Relaxed point defects in Pb2ZrTiO6 (P4mm)

Each is one defect in a periodic cell, named by the atoms that it adds and removes. Nearby atoms may have rearranged, and its site needn't be the most stable one. Unless it was free, the lattice is the bulk crystal's, which may come from another functional.

O in place of one Zr atom (O49Pb16Ti8Zr7, charge -3, atomic moments summing to 0.9 μB), loosely relaxed in r2SCAN:
80
Lattice="-11.2925 0 0 0 -11.2925 0 -5.6462 -5.6462 8.6511" pbc="T T T"
Pb -8.78 -11.285 0.083
Pb -2.49 -11.287 0.107
Pb -11.278 -8.786 0.066
Pb -11.24 -2.554 0.102
O -9.707 -9.687 1.404
O -7.085 -7.077 1.427
O -1.518 -1.553 1.425
O -1.544 -9.729 1.489
O -4.211 -7.093 1.491
O -9.821 -4.206 1.539
O -7.11 -4.229 1.466
O -4.213 -4.173 1.54
O -9.716 -1.555 1.473
O -7.043 -9.787 1.577
O -4.225 -9.782 1.552
O -9.783 -7.035 1.565
O -1.522 -7.045 1.587
O -1.487 -4.214 1.553
O -7.031 -1.522 1.584
O -4.178 -1.464 1.555
Zr -5.646 -11.3 1.808
Zr -11.292 -5.661 1.82
Zr -5.644 -5.647 1.846
Ti -8.429 -8.44 1.91
Ti -8.441 -2.838 1.933
Ti -2.798 -2.815 1.932
Ti -2.829 -8.459 1.957
O -10.881 -10.894 3.123
O -8.494 -8.424 3.702
O -2.881 -8.436 3.738
O -8.437 -2.843 3.718
O -2.729 -2.737 3.716
O -5.613 -11.272 3.822
O -5.725 -5.674 3.827
O -11.321 -5.611 3.828
O -11.646 -11.641 3.949
Pb -2.915 -11.389 4.228
Pb -8.456 -11.304 4.224
Pb -11.2 -8.523 4.178
Pb -11.344 -2.911 4.179
Pb -5.582 -8.575 4.256
Pb -14.027 -5.694 4.269
Pb -8.513 -5.684 4.277
Pb -5.713 -2.793 4.273
O -9.857 -12.722 5.738
O -9.857 -9.886 5.684
O -4.226 -12.763 5.797
O -7.117 -12.723 5.783
O -4.182 -9.875 5.812
O -12.679 -9.798 5.769
O -7.099 -9.845 5.795
O -4.225 -7.154 5.813
O -9.898 -7.141 5.805
O -12.805 -7.033 5.827
O -12.714 -4.166 5.797
O -9.836 -4.212 5.819
O -7.092 -4.153 5.811
O -4.169 -4.21 5.755
O -12.793 -12.709 5.921
O -7.175 -7.081 5.867
Zr -5.643 -5.663 6.054
Ti -14.118 -14.129 6.204
Ti -8.502 -14.113 6.172
Zr -11.321 -11.311 6.243
Zr -5.654 -11.301 6.235
Ti -14.085 -8.488 6.182
Ti -8.482 -8.491 6.178
Zr -11.295 -5.656 6.234
O -14.132 -14.117 7.943
O -8.567 -14.022 7.917
O -8.596 -8.579 7.919
O -14.064 -8.549 7.927
O -5.603 -5.576 8.038
O -5.675 -11.289 8.19
O -11.24 -11.231 8.189
O -11.285 -5.627 8.194
Pb -11.237 -14.171 8.626
Pb -14.151 -11.267 8.626
Pb -8.436 -11.302 8.639
Pb -11.237 -8.46 8.632

O in place of one Ti atom (O49Pb16Ti7Zr8, charge +2), loosely relaxed in r2SCAN:
80
Lattice="-11.2925 0 0 0 -11.2925 0 -5.6462 -5.6462 8.6511" pbc="T T T"
Pb -8.671 -5.812 0.132
Pb -6.222 -8.022 0.284
O -6.728 -9.844 1.033
O -7.169 -1.307 1.26
O -10.151 -7.061 1.439
O -4.081 -4.332 1.43
O -1.451 -4.045 1.389
O -9.933 -1.452 1.373
O -1.712 -6.91 1.454
O -4.491 -7.343 1.557
O -9.85 -4.131 1.635
O -4.352 -1.676 1.638
O -3.903 -10.12 1.692
O -1.156 -9.553 1.667
O -7.229 -6.8 1.736
O -7.009 -3.99 1.664
Ti -8.47 -2.713 1.744
O -1.625 -1.34 1.674
Zr -11.389 -11.341 1.841
Zr -5.575 -11.326 1.826
Ti -2.885 -8.479 1.868
Zr -11.391 -5.59 1.903
O -9.304 -10.41 1.985
Zr -5.662 -5.494 2.01
Ti -2.847 -2.858 1.964
O -9.222 -9.207 2.727
O -8.425 -2.337 3.543
O -8.184 -9.348 3.592
O -2.83 -8.368 3.643
O -2.865 -2.992 3.733
O -6.013 -11.343 3.807
O -11.295 -11.233 3.859
O -11.466 -5.651 3.887
O -5.552 -5.541 3.955
Pb -2.795 -11.234 4.247
Pb -11.514 -8.473 4.167
Pb -8.401 -5.678 4.237
Pb -11.201 -2.834 4.207
Pb -5.613 -14.091 4.308
Pb -5.572 -8.372 4.3
Pb -14.105 -5.645 4.33
Pb -8.341 -11.528 4.36
O -12.712 -12.774 5.597
O -9.787 -7.135 5.568
O -9.794 -12.748 5.761
O -4.174 -12.697 5.787
O -12.808 -9.866 5.85
O -4.213 -9.792 5.769
O -7.123 -7.047 5.755
O -9.813 -4.179 5.761
O -7.118 -4.142 5.835
O -7.158 -12.706 5.935
O -7.087 -9.77 5.916
O -4.225 -7.1 5.94
O -12.724 -4.217 5.915
O -9.843 -9.852 5.955
O -12.762 -7.134 5.971
O -4.18 -4.139 5.955
Ti -14.044 -14.079 6.095
Zr -11.296 -11.284 6.069
Zr -11.248 -5.683 6.113
Zr -5.633 -11.235 6.192
Ti -8.492 -8.467 6.232
Ti -8.488 -14.166 6.33
Ti -14.136 -8.474 6.326
Zr -5.634 -5.584 6.274
O -13.836 -13.862 7.883
O -8.585 -8.268 7.978
O -8.512 -14.205 8.085
O -11.415 -11.734 8.092
O -14.193 -8.518 8.083
O -10.946 -5.933 8.086
O -5.697 -11.148 8.155
O -5.641 -5.468 8.263
Pb -8.458 -11.219 8.513
Pb -5.595 -8.531 8.538
Pb -11.241 -8.374 8.524
Pb -8.537 -5.695 8.501
Pb -14.029 -5.543 8.48
Pb -5.778 -13.961 8.618

O in place of one Ti atom (O49Pb16Ti7Zr8, charge -2), loosely relaxed in r2SCAN:
80
Lattice="-11.2925 0 0 0 -11.2925 0 -5.6462 -5.6462 8.6511" pbc="T T T"
Pb -8.318 -11.131 0.04
Pb -5.78 -8.535 0.056
O -9.931 -9.661 1.21
O -9.971 -7.317 1.276
O -4.151 -4.215 1.41
O -4.197 -1.521 1.381
O -1.518 -7.035 1.487
O -9.801 -1.359 1.524
O -7.084 -1.444 1.458
O -7.014 -9.917 1.643
O -1.393 -9.707 1.567
O -4.152 -7.057 1.581
O -9.83 -4.19 1.601
O -7.02 -4.116 1.584
O -1.485 -1.414 1.645
O -4.164 -9.824 1.69
O -7.032 -7.027 1.661
O -1.401 -4.156 1.652
Zr -11.365 -11.302 1.818
Zr -11.339 -5.641 1.839
Ti -8.449 -2.826 1.845
Zr -5.554 -11.34 1.889
Zr -5.619 -5.61 1.949
Ti -2.836 -2.852 1.892
O -9.613 -8.511 2.034
Ti -2.84 -8.486 1.991
Pb -6.493 -8.547 3.538
O -2.999 -2.809 3.649
O -8.453 -2.664 3.634
O -11.116 -11.077 3.799
O -2.757 -8.397 3.752
O -11.133 -5.827 3.818
O -5.617 -11.384 3.88
O -5.58 -5.622 3.935
Pb -8.467 -11.55 4.18
Pb -11.253 -2.856 4.207
Pb -2.877 -11.156 4.306
Pb -11.145 -8.526 4.313
O -8.576 -8.252 4.278
Pb -2.852 -5.881 4.301
Pb -8.552 -5.844 4.345
Pb -5.608 -2.827 4.331
O -12.7 -12.731 5.592
O -12.722 -4.182 5.628
O -9.81 -12.7 5.754
O -7.109 -12.729 5.849
O -9.888 -4.114 5.785
O -4.153 -12.711 5.861
O -12.769 -9.868 5.877
O -7.124 -9.866 5.943
O -4.147 -9.849 5.922
O -12.729 -7.104 5.937
O -7.079 -4.13 5.919
O -4.188 -4.136 5.898
Ti -14.073 -14.117 6.047
O -4.085 -7.038 5.999
O -9.92 -9.759 6.129
O -7.133 -6.988 6.088
Ti -8.479 -14.143 6.195
Zr -11.3 -11.293 6.182
Zr -5.627 -11.241 6.19
O -9.793 -6.958 6.197
Zr -5.605 -5.702 6.19
Zr -11.318 -5.642 6.212
Ti -14.13 -8.494 6.32
Ti -8.423 -8.549 6.255
O -13.798 -14.021 7.8
O -8.508 -14.04 7.966
O -14.121 -8.505 8.09
O -8.283 -8.384 8.12
O -11.395 -11.39 8.165
O -5.641 -11.207 8.211
O -11.375 -5.478 8.19
O -5.704 -5.539 8.224
Pb -8.438 -6.02 8.329
Pb -5.992 -14.239 8.365
Pb -13.966 -11.722 8.622
Pb -8.538 -11.424 8.595
Pb -16.858 -8.587 8.587
Pb -11.343 -8.542 8.575

O in place of one Ti atom (O49Pb16Ti7Zr8, charge -4), loosely relaxed in r2SCAN:
80
Lattice="-11.2925 0 0 0 -11.2925 0 -5.6462 -5.6462 8.6511" pbc="T T T"
Pb -8.483 -11.058 0.042
Pb -5.897 -8.456 0.05
Pb -10.986 -8.448 0.041
Pb -8.477 -5.935 0.048
O -7.006 -9.946 1.347
O -9.951 -9.951 1.405
O -6.986 -6.99 1.427
O -1.488 -4.169 1.381
O -4.218 -9.813 1.532
O -4.17 -7.068 1.511
O -1.499 -7.069 1.538
O -9.95 -6.982 1.468
O -7.086 -4.152 1.541
O -4.165 -4.153 1.469
O -9.878 -4.142 1.532
O -9.856 -1.462 1.502
O -1.477 -1.493 1.493
O -7.111 -1.444 1.528
O -1.504 -9.864 1.555
O -4.168 -1.466 1.589
Zr -11.334 -5.603 1.842
Zr -5.616 -5.603 1.848
Zr -11.334 -11.314 1.852
Zr -5.636 -11.3 1.862
Ti -2.82 -8.476 1.864
Ti -8.465 -2.829 1.853
Ti -2.809 -2.841 1.915
O -8.797 -8.148 3.338
O -2.875 -8.453 3.638
O -8.491 -2.765 3.629
O -2.768 -2.899 3.688
O -11.321 -5.616 3.848
O -5.674 -5.619 3.848
O -11.28 -11.251 3.852
O -5.797 -11.138 3.862
Pb -8.452 -5.927 4.044
Pb -8.434 -11.409 4.121
Pb -11.017 -8.476 4.059
Pb -5.601 -8.517 4.144
O -8.001 -8.983 4.237
Pb -14.08 -11.194 4.291
Pb -14.092 -5.773 4.306
Pb -5.73 -2.878 4.29
Pb -11.18 -2.845 4.307
O -4.189 -12.731 5.694
O -9.818 -7.089 5.706
O -12.728 -12.752 5.759
O -9.821 -12.723 5.828
O -7.123 -12.719 5.779
O -4.235 -9.804 5.782
O -4.193 -7.095 5.835
O -7.156 -7.05 5.799
O -12.745 -4.217 5.839
O -4.211 -4.19 5.778
O -12.847 -9.904 5.864
O -9.926 -9.742 5.864
O -12.772 -7.103 5.865
O -9.864 -4.138 5.878
O -7.061 -4.114 5.863
Ti -14.11 -14.119 6.037
Zr -11.283 -11.263 6.174
Zr -5.653 -11.29 6.205
Zr -11.259 -5.678 6.159
Zr -5.675 -5.658 6.169
Ti -8.468 -14.132 6.269
O -7.09 -9.846 6.269
Ti -14.102 -8.472 6.264
Ti -8.436 -8.508 6.251
O -14.18 -14.037 7.812
O -8.464 -14.058 8.015
O -14.158 -8.471 8.011
O -8.607 -8.288 8.028
O -11.21 -11.207 8.138
O -11.141 -5.806 8.13
O -5.762 -5.753 8.133
O -5.61 -11.342 8.16
Pb -8.48 -11.378 8.572
Pb -16.881 -8.449 8.573
Pb -11.235 -8.446 8.577
Pb -8.485 -5.716 8.584

O in place of one Ti atom (O49Pb16Ti7Zr8, charge +3, atomic moments summing to 0.9 μB), loosely relaxed in r2SCAN:
80
Lattice="-11.2925 0 0 0 -11.2925 0 -5.6462 -5.6462 8.6511" pbc="T T T"
Pb -0.124 -8.303 0
Pb -8.673 -5.772 0.14
Pb -6.229 -8.01 0.285
O -6.742 -9.842 1.035
O -7.179 -1.302 1.208
O -9.929 -1.427 1.315
O -10.15 -7.016 1.438
O -1.699 -6.915 1.437
O -1.461 -4.038 1.393
O -4.498 -7.347 1.544
O -4.073 -4.339 1.473
O -3.927 -10.125 1.744
O -1.167 -9.569 1.7
O -7.236 -6.788 1.738
O -9.848 -4.097 1.688
Ti -8.477 -2.651 1.749
O -4.365 -1.68 1.656
O -1.631 -1.342 1.7
Zr -11.393 -11.347 1.827
Zr -5.602 -11.329 1.836
O -7.023 -3.952 1.753
O -9.367 -10.251 1.898
Ti -2.892 -8.477 1.855
Zr -11.388 -5.556 1.915
Zr -5.68 -5.47 2.019
Ti -2.852 -2.858 1.999
O -9.143 -9.084 2.591
O -8.47 -13.452 3.545
O -8.22 -9.271 3.541
O -2.828 -8.329 3.636
O -11.107 -11.396 3.834
O -6.118 -11.394 3.802
O -2.854 -2.999 3.767
O -11.492 -5.733 3.896
O -5.552 -5.592 3.963
Pb -11.558 -8.4 4.136
Pb -2.806 -11.236 4.234
Pb -8.404 -5.715 4.234
Pb -11.112 -2.739 4.159
Pb -5.665 -14.079 4.31
Pb -5.52 -8.345 4.269
Pb -2.82 -5.637 4.317
Pb -8.357 -11.477 4.551
O -12.682 -12.784 5.582
O -9.818 -7.208 5.582
O -4.195 -9.814 5.736
O -9.781 -12.804 5.846
O -4.163 -12.689 5.752
O -9.701 -10.008 5.774
O -12.76 -9.877 5.813
O -7.117 -9.849 5.829
O -7.117 -7.097 5.766
O -9.797 -4.223 5.767
O -7.135 -4.176 5.815
O -7.147 -12.745 5.998
O -12.752 -7.168 5.985
O -4.223 -7.118 5.963
O -12.76 -4.262 5.964
O -4.195 -4.133 5.98
Ti -14.04 -14.093 6.074
Zr -11.318 -11.319 6.083
Zr -11.255 -5.671 6.114
Zr -5.606 -11.249 6.206
Ti -8.476 -8.454 6.203
Ti -14.129 -8.478 6.327
Zr -5.634 -5.582 6.277
Ti -8.493 -14.215 6.389
O -13.823 -13.838 7.863
O -8.606 -8.338 7.946
O -8.52 -14.297 8.143
O -11.427 -11.691 8.104
O -14.191 -8.56 8.082
O -10.965 -5.941 8.091
O -5.671 -11.117 8.155
O -5.698 -5.495 8.256
Pb -14.005 -16.785 8.427
Pb -8.458 -11.19 8.539
Pb -5.583 -8.509 8.529
Pb -11.245 -8.352 8.529
Pb -8.55 -5.688 8.531

O in place of one Ti atom (O49Pb16Ti7Zr8, charge +1, atomic moments summing to 0.9 μB), loosely relaxed in r2SCAN:
80
Lattice="-11.2925 0 0 0 -11.2925 0 -5.6462 -5.6462 8.6511" pbc="T T T"
Pb -8.657 -5.797 0.056
Pb -6.212 -8.047 0.281
O -6.713 -9.836 1.136
O -10.151 -7.009 1.309
O -4.065 -4.342 1.438
O -1.435 -4.028 1.421
O -1.721 -6.901 1.452
O -9.901 -1.428 1.503
O -7.184 -1.288 1.462
O -3.859 -10.13 1.632
O -1.15 -9.546 1.642
O -4.495 -7.367 1.561
O -9.858 -4.151 1.555
O -6.973 -4.007 1.588
O -4.333 -1.687 1.594
O -7.243 -6.778 1.679
O -1.635 -1.318 1.672
Ti -2.868 -8.488 1.845
Ti -8.462 -2.785 1.844
Zr -11.391 -11.331 1.855
Zr -5.526 -11.331 1.87
O -9.416 -10.131 1.883
Zr -11.398 -5.596 1.882
Zr -5.65 -5.513 1.994
Ti -2.838 -2.853 1.973
O -9.28 -8.918 2.614
O -8.276 -8.936 3.458
O -2.824 -8.402 3.628
O -8.469 -2.716 3.619
O -2.881 -2.971 3.741
O -5.727 -11.285 3.847
O -11.279 -11.242 3.864
O -11.425 -5.674 3.87
O -5.559 -5.541 3.942
Pb -8.417 -11.532 4.19
Pb -11.562 -8.483 4.222
Pb -11.182 -2.872 4.24
Pb -5.648 -14.124 4.348
Pb -2.845 -11.239 4.281
Pb -5.568 -8.406 4.308
Pb -8.402 -5.662 4.258
Pb -14.113 -5.643 4.329
O -12.729 -12.773 5.605
O -9.797 -7.139 5.621
O -9.849 -12.826 5.815
O -7.119 -9.768 5.813
O -4.222 -9.779 5.83
O -7.114 -7.063 5.778
O -9.799 -4.235 5.806
O -7.125 -12.769 5.92
O -4.17 -12.704 5.855
O -12.811 -9.873 5.877
O -12.764 -7.145 5.925
O -4.208 -7.096 5.915
O -12.724 -4.226 5.883
O -7.114 -4.185 5.855
O -9.87 -9.843 5.959
O -4.182 -4.151 5.952
Ti -14.049 -14.081 6.096
Zr -11.276 -11.316 6.073
Zr -5.687 -11.245 6.148
Zr -11.25 -5.69 6.129
Ti -8.503 -8.481 6.231
Ti -8.486 -14.147 6.323
Ti -14.137 -8.472 6.338
Zr -5.637 -5.612 6.281
O -13.808 -13.905 7.888
O -8.555 -8.325 7.985
O -8.485 -14.196 8.085
O -11.396 -11.742 8.1
O -5.796 -11.108 8.12
O -14.166 -8.433 8.094
O -11.029 -5.934 8.109
O -5.644 -5.527 8.269
Pb -8.428 -11.21 8.49
Pb -11.228 -8.399 8.541
Pb -8.54 -5.705 8.475
Pb -13.996 -16.893 8.586
Pb -5.76 -13.993 8.574
Pb -16.854 -8.525 8.568

O in place of one Ti atom (O49Pb16Ti7Zr8, charge -1, atomic moments summing to 0.9 μB), loosely relaxed in r2SCAN:
80
Lattice="-11.2925 0 0 0 -11.2925 0 -5.6462 -5.6462 8.6511" pbc="T T T"
Pb -8.297 -11.173 0.057
Pb -5.791 -8.537 0.053
O -9.932 -9.615 1.236
O -9.962 -7.33 1.292
O -4.174 -4.197 1.398
O -4.178 -1.499 1.375
O -1.394 -9.73 1.518
O -1.493 -7.054 1.455
O -7.07 -1.453 1.475
O -4.132 -7.047 1.582
O -9.845 -4.176 1.606
O -7.036 -4.133 1.579
O -9.771 -1.329 1.554
O -7.014 -9.915 1.65
O -4.163 -9.823 1.674
O -7.024 -7.036 1.668
O -1.437 -4.18 1.658
O -1.465 -1.454 1.668
Zr -11.385 -11.329 1.812
Zr -11.351 -5.622 1.835
Zr -5.548 -11.34 1.9
Ti -2.857 -2.852 1.898
Ti -8.453 -2.833 1.862
Ti -2.829 -8.495 1.965
Zr -5.607 -5.615 1.96
O -9.718 -8.499 2.051
Pb -6.504 -8.547 3.545
O -2.7 -8.399 3.726
O -3.007 -2.812 3.655
O -8.443 -2.68 3.651
O -11.133 -11.021 3.794
O -11.124 -5.852 3.816
O -5.634 -11.362 3.887
O -5.568 -5.615 3.94
Pb -8.453 -11.563 4.168
Pb -11.274 -2.86 4.225
Pb -2.873 -11.171 4.299
O -8.592 -8.261 4.266
Pb -2.846 -5.886 4.272
Pb -5.602 -2.839 4.33
Pb -11.184 -8.545 4.364
Pb -8.543 -5.822 4.35
O -12.69 -12.734 5.596
O -12.739 -4.198 5.635
O -7.09 -12.753 5.849
O -9.8 -12.681 5.753
O -12.771 -9.863 5.846
O -9.909 -4.098 5.781
O -4.139 -12.689 5.86
O -4.154 -9.833 5.93
O -12.675 -7.153 5.903
O -7.1 -4.16 5.925
O -4.214 -4.108 5.912
O -7.153 -9.89 5.951
O -4.033 -7.002 5.996
Ti -14.082 -14.116 6.064
O -9.959 -9.707 6.142
O -7.088 -7.036 6.066
Ti -8.481 -14.144 6.19
Zr -11.29 -11.297 6.169
Zr -5.626 -11.236 6.188
O -9.745 -6.921 6.212
Zr -5.598 -5.708 6.19
Zr -11.317 -5.641 6.202
Ti -14.135 -8.495 6.317
Ti -8.416 -8.54 6.265
O -13.803 -14.006 7.812
O -8.512 -14.047 7.961
O -14.109 -8.486 8.088
O -8.259 -8.386 8.126
O -11.432 -11.39 8.159
O -5.648 -11.2 8.215
O -5.677 -5.554 8.233
O -11.385 -5.496 8.189
Pb -6.026 -14.243 8.311
Pb -8.468 -6.006 8.332
Pb -13.917 -11.692 8.625
Pb -8.517 -11.417 8.59
Pb -5.595 -8.587 8.568
Pb -11.353 -8.544 8.578

O in place of one Ti atom (O49Pb16Ti7Zr8, charge -3, atomic moments summing to 0.9 μB), loosely relaxed in r2SCAN:
80
Lattice="-11.2925 0 0 0 -11.2925 0 -5.6462 -5.6462 8.6511" pbc="T T T"
Pb -5.917 -8.515 0.015
Pb -8.491 -6.083 0.085
O -9.842 -9.886 0.919
O -10.052 -7.062 1.409
O -4.164 -1.507 1.422
O -1.535 -6.98 1.517
O -4.129 -4.168 1.457
O -9.788 -1.383 1.532
O -7.078 -1.433 1.529
O -6.938 -9.896 1.556
O -4.085 -9.881 1.609
O -1.289 -9.662 1.576
O -4.164 -7.08 1.581
O -7.015 -7.018 1.634
O -9.824 -4.159 1.59
O -7.015 -4.097 1.605
O -1.443 -4.103 1.563
O -1.477 -1.412 1.68
Zr -11.308 -11.284 1.815
Zr -5.536 -11.325 1.895
Ti -2.845 -8.491 1.935
Zr -11.29 -5.584 1.902
Zr -5.583 -5.596 1.901
Ti -8.475 -2.842 1.881
Ti -2.825 -2.816 1.968
O -9.658 -9.825 2.27
Pb -6.533 -8.505 3.524
O -2.799 -8.391 3.707
O -2.948 -2.79 3.736
O -8.492 -2.701 3.67
O -5.668 -11.32 3.88
O -11.367 -11.233 3.876
O -11.15 -5.719 3.902
O -5.524 -5.588 3.9
Pb -11.047 -8.52 4.103
Pb -8.404 -11.58 4.211
O -8.666 -8.198 4.165
Pb -2.836 -5.948 4.23
Pb -11.252 -14.057 4.297
Pb -13.99 -11.251 4.287
Pb -8.528 -5.777 4.293
Pb -5.614 -2.851 4.343
O -12.667 -12.772 5.727
O -7.056 -12.798 5.808
O -9.752 -12.617 5.829
O -12.618 -7.186 5.838
O -6.982 -7.147 5.846
O -12.814 -4.228 5.757
O -4.114 -12.615 5.872
O -12.874 -9.932 5.904
O -7.272 -9.945 5.853
O -7.183 -4.243 5.904
O -9.961 -4.003 5.892
O -4.261 -9.679 6.013
O -10.035 -9.606 6.031
O -3.959 -6.902 6.005
O -4.328 -4.027 5.972
Ti -14.116 -14.126 6.11
Zr -5.608 -11.169 6.128
Zr -11.286 -11.246 6.215
Ti -8.441 -8.48 6.17
O -9.636 -6.804 6.156
Zr -5.621 -5.703 6.182
Zr -11.309 -5.636 6.165
Ti -8.453 -14.141 6.27
Ti -14.108 -8.483 6.298
O -13.892 -13.988 7.861
O -8.411 -14.008 8.027
O -8.23 -8.31 8.015
O -5.812 -11.237 8.132
O -13.992 -8.36 8.073
O -11.304 -11.266 8.198
O -5.871 -5.841 8.173
O -11.394 -5.622 8.173
Pb -8.44 -5.899 8.392
Pb -5.764 -8.463 8.527
Pb -5.798 -13.876 8.568
Pb -8.455 -11.345 8.594
Pb -11.332 -8.545 8.584
Pb -13.865 -5.791 8.568

O in place of one Pb atom (O49Pb15Ti8Zr8, charge -2), loosely relaxed in r2SCAN:
80
Lattice="-11.2925 0 0 0 -11.2925 0 -5.6462 -5.6462 8.6511" pbc="T T T"
O -1.503 -9.885 1.431
O -7.08 -7.057 1.439
O -9.803 -4.254 1.436
O -4.126 -9.881 1.457
O -1.411 -7.16 1.483
O -4.168 -7.136 1.495
O -9.716 -6.983 1.485
O -7.084 -4.213 1.481
O -4.165 -4.2 1.506
O -1.417 -4.192 1.479
O -4.182 -1.472 1.484
O -1.471 -1.436 1.469
O -9.21 -10.369 1.62
O -7.079 -1.528 1.643
O -6.799 -9.599 1.658
O -9.992 -1.697 1.654
Zr -11.215 -11.341 1.767
Zr -5.714 -11.305 1.8
O -10.302 -9.378 1.824
Ti -8.422 -8.483 1.835
Ti -2.809 -8.529 1.9
Zr -11.248 -5.69 1.852
Zr -5.625 -5.66 1.854
Ti -8.472 -2.819 1.92
Ti -2.799 -2.811 1.863
O -8.378 -8.403 3.606
O -2.793 -2.79 3.625
O -2.783 -8.512 3.66
O -8.487 -2.915 3.694
O -11.322 -11.332 3.783
O -5.595 -11.26 3.815
O -11.29 -5.655 3.832
O -5.644 -5.65 3.83
Pb -2.788 -11.354 4.248
Pb -8.472 -11.312 4.246
Pb -5.705 -8.543 4.198
Pb -11.285 -2.832 4.244
Pb -11.335 -8.485 4.278
Pb -14.094 -5.672 4.318
Pb -8.451 -5.702 4.269
Pb -5.595 -2.877 4.256
O -9.817 -9.855 5.747
O -9.814 -12.763 5.779
O -7.07 -12.784 5.757
O -4.166 -12.784 5.829
O -7.1 -9.853 5.773
O -4.176 -9.851 5.831
O -12.728 -9.847 5.82
O -12.739 -7.12 5.827
O -9.83 -7.118 5.836
O -4.163 -7.118 5.815
O -12.743 -4.202 5.822
O -9.826 -4.219 5.841
O -7.058 -4.214 5.814
O -4.176 -4.197 5.8
O -12.74 -12.774 5.851
O -7.094 -7.113 5.856
Ti -8.447 -14.149 6.14
Zr -5.617 -11.314 6.13
Zr -11.282 -11.312 6.164
Ti -14.12 -8.483 6.246
Ti -8.466 -8.483 6.214
Zr -11.308 -5.66 6.229
Zr -5.592 -5.687 6.225
Ti -14.101 -14.157 6.303
O -8.375 -14.095 7.912
O -14.104 -14.104 8.048
O -8.494 -8.558 7.966
O -14.129 -8.542 7.994
O -11.204 -11.254 8.134
O -5.69 -11.332 8.117
O -11.246 -5.65 8.19
O -5.646 -5.609 8.19
Pb -5.85 -14.091 8.466
Pb -11.279 -14.147 8.623
Pb -14.107 -11.309 8.601
Pb -8.465 -11.248 8.601
Pb -16.821 -8.526 8.612
Pb -11.367 -8.463 8.637
Pb -8.48 -5.659 8.613

O in place of one Pb atom (O49Pb15Ti8Zr8, charge -4), loosely relaxed in r2SCAN:
80
Lattice="-11.2925 0 0 0 -11.2925 0 -5.6462 -5.6462 8.6511" pbc="T T T"
Pb -11.21 -8.529 0.002
Pb -11.238 -2.803 0
O -4.126 -9.901 1.41
O -1.468 -4.178 1.427
Zr -5.774 -11.29 1.455
O -1.391 -9.798 1.537
O -9.875 -7.091 1.531
O -1.496 -7.087 1.503
O -7.211 -7.01 1.511
O -9.863 -4.222 1.477
O -7.158 -4.236 1.532
O -4.24 -4.166 1.544
O -1.477 -1.439 1.468
O -4.218 -7.07 1.557
O -9.925 -1.577 1.615
O -9.829 -9.763 1.684
O -7.052 -1.556 1.661
Zr -11.204 -11.291 1.844
Ti -2.869 -8.492 1.837
Zr -11.345 -5.65 1.835
O -6.955 -9.565 1.948
Zr -5.688 -5.667 1.926
Ti -8.467 -2.795 1.914
Ti -2.862 -2.781 1.943
Ti -8.497 -8.462 2.043
O -4.136 -1.416 2.039
O -2.915 -8.525 3.607
O -5.538 -11.064 3.746
O -8.487 -2.866 3.697
O -2.625 -2.934 3.699
O -11.228 -11.328 3.835
O -8.511 -8.288 3.808
O -11.366 -5.575 3.807
Pb -3.19 -11.337 3.898
O -5.747 -5.592 3.883
Pb -5.749 -8.723 4.038
Pb -5.819 -2.878 4.224
Pb -8.559 -11.37 4.289
Pb -11.356 -8.396 4.343
Pb -11.409 -2.988 4.285
Pb -14.043 -5.668 4.355
Pb -8.603 -5.696 4.408
O -4.208 -12.729 5.661
O -7.11 -12.744 5.774
O -9.845 -9.857 5.763
O -7.117 -9.824 5.789
O -9.941 -7.131 5.823
O -12.801 -4.199 5.778
O -4.255 -4.15 5.78
O -12.709 -12.827 5.864
O -9.795 -12.723 5.867
O -4.204 -9.831 5.864
O -12.699 -9.74 5.891
O -12.761 -7.076 5.889
O -4.166 -7.076 5.892
O -7.133 -4.165 5.879
O -7.218 -7.011 6.007
Ti -14.17 -14.109 6.146
Zr -11.38 -11.308 6.079
Zr -5.658 -11.29 6.15
O -9.923 -4.236 6.078
Ti -8.521 -8.462 6.215
Zr -5.612 -5.688 6.208
Ti -8.509 -14.126 6.288
Ti -14.174 -8.493 6.273
Zr -11.423 -5.657 6.614
O -14.175 -13.957 7.914
O -8.399 -14.038 8.031
O -14.183 -8.574 8.027
O -8.599 -8.572 7.974
O -5.638 -11.328 8.117
O -11.281 -11.243 8.107
O -5.627 -5.583 8.193
O -12.304 -16.222 8.296
O -10.531 -6.458 8.322
Pb -11.695 -14.029 8.474
Pb -11.35 -8.693 8.483
Pb -8.328 -5.615 8.515
Pb -14.186 -11.256 8.628
Pb -8.56 -11.295 8.62
